Relaxed crystal structures

EuAl2 (Fd-3m), relaxed in r2SCAN:
{"group": "Fd-3m", "origin": 2, "cell": {"a": 8.042}, "sites": [["Eu", "8a", 0.125, 0.125, 0.125], ["Al", "16d", 0.5, 0.5, 0.5]]}

TiCuAl (Cmcm), no spin, relaxed in r2SCAN:
{"group": "Cmcm", "cell": {"a": 4.926, "b": 8.619, "c": 8.109}, "sites": [["Ti", "8f", 0, 0.3336, 0.0651], ["Al", "4a", 0, 0, 0], ["Al", "4c", 0, 0.8154, 0.25], ["Cu", "8g", 0.2551, 0.0767, 0.25]]}

LiY2Al3 (P63/mmc), relaxed in r2SCAN:
{"group": "P6_3/mmc", "cell": {"a": 5.63, "c": 8.947}, "sites": [["Y", "4f", "1/3", "2/3", 0.0701], ["Li", "2a", 0, 0, 0], ["Al", "6h", 0.8305, 0.661, 0.25]]}

HfCuAl (Cmcm), relaxed in r2SCAN:
{"group": "Cmcm", "cell": {"a": 5.122, "b": 8.9, "c": 8.317}, "sites": [["Hf", "8f", 0, 0.3338, 0.0651], ["Al", "4a", 0, 0, 0], ["Al", "4c", 0, 0.8175, 0.25], ["Cu", "8g", 0.2535, 0.0798, 0.25]]}

Sr2InAl3 (P63/mmc), relaxed in PBE:
{"group": "P6_3/mmc", "cell": {"a": 5.917, "c": 10.029}, "sites": [["Sr", "4f", "1/3", "2/3", 0.0718], ["In", "2a", 0, 0, 0], ["Al", "6h", 0.8272, 0.6544, 0.25]]}

ScBeAl (Cmcm), relaxed in PBE:
{"group": "Cmcm", "cell": {"a": 5.099, "b": 8.906, "c": 8.254}, "sites": [["Sc", "8f", 0, 0.3344, 0.0657], ["Al", "4a", 0, 0, 0], ["Al", "4c", 0, 0.816, 0.25], ["Be", "8g", 0.2673, 0.0784, 0.25]]}

ScZnAl (Cmcm), relaxed in r2SCAN:
{"group": "Cmcm", "cell": {"a": 5.244, "b": 9.182, "c": 8.567}, "sites": [["Sc", "8f", 0, 0.3326, 0.065], ["Al", "4a", 0, 0, 0], ["Al", "4c", 0, 0.8232, 0.25], ["Zn", "8g", 0.2586, 0.0823, 0.25]]}

YZnAl (Cmcm), relaxed in r2SCAN:
{"group": "Cmcm", "cell": {"a": 5.506, "b": 9.592, "c": 8.867}, "sites": [["Y", "8f", 0, 0.3328, 0.0646], ["Al", "4a", 0, 0, 0], ["Al", "4c", 0, 0.8248, 0.25], ["Zn", "8g", 0.2595, 0.0838, 0.25]]}

Sc2CuAl3 (Cmcm), relaxed in r2SCAN:
{"group": "Cmcm", "cell": {"a": 5.34, "b": 8.907, "c": 8.597}, "sites": [["Sc", "8f", 0, 0.3356, 0.0655], ["Al", "4a", 0, 0, 0], ["Cu", "4c", 0, 0.8382, 0.25], ["Al", "8g", 0.2576, 0.0949, 0.25]]}

ScZnAl (R-3m), relaxed in PBE:
{"group": "R-3m", "cell": {"a": 5.332, "c": 38.554}, "sites": [["Sc", "6c", 0, 0, 0.3199], ["Sc", "6c", 0, 0, 0.2356], ["Sc", "6c", 0, 0, 0.4586], ["Al", "3a", 0, 0, 0], ["Al", "6c", 0, 0, 0.1081], ["Al", "9d", 0.5, 0, 0.5], ["Zn", "18h", 0.174, 0.826, 0.0546]]}

LuZnAl (R-3m), relaxed in r2SCAN:
{"group": "R-3m", "cell": {"a": 5.426, "c": 39.006}, "sites": [["Lu", "6c", 0, 0, 0.3201], ["Lu", "6c", 0, 0, 0.2362], ["Lu", "6c", 0, 0, 0.4581], ["Al", "3a", 0, 0, 0], ["Al", "6c", 0, 0, 0.1078], ["Al", "9d", 0.5, 0, 0.5], ["Zn", "18h", 0.1739, 0.8261, 0.0547]]}

ScBeAl (R-3m), relaxed in PBE:
{"group": "R-3m", "cell": {"a": 5.173, "c": 36.504}, "sites": [["Sc", "6c", 0, 0, 0.3208], ["Sc", "6c", 0, 0, 0.24], ["Sc", "6c", 0, 0, 0.4557], ["Al", "3a", 0, 0, 0], ["Al", "6c", 0, 0, 0.1023], ["Al", "9d", 0.5, 0, 0.5], ["Be", "18h", 0.1869, 0.8131, 0.0532]]}

Sc3BeZn2Al3 (C2/m), relaxed in r2SCAN:
{"group": "C2/m", "cell": {"a": 9.048, "b": 5.268, "c": 12.945, "beta": 103.35}, "sites": [["Sc", "4i", 0.3192, 0, 0.9603], ["Sc", "4i", 0.2374, 0, 0.7109], ["Sc", "4i", 0.4567, 0, 0.3732], ["Al", "2a", 0, 0, 0], ["Al", "4i", 0.1112, 0, 0.319], ["Al", "2c", 0, 0, 0.5], ["Al", "4f", 0.25, 0.25, 0.5], ["Be", "4i", 0.2278, 0, 0.1613], ["Zn", "8j", 0.9601, 0.2629, 0.1627]]}

ZrCuAl (R-3m), relaxed in r2SCAN:
{"group": "R-3m", "cell": {"a": 5.222, "c": 37.388}, "sites": [["Zr", "6c", 0, 0, 0.3205], ["Zr", "6c", 0, 0, 0.2378], ["Zr", "6c", 0, 0, 0.4567], ["Al", "3a", 0, 0, 0], ["Al", "6c", 0, 0, 0.1053], ["Al", "9d", 0.5, 0, 0.5], ["Cu", "18h", 0.172, 0.828, 0.0538]]}
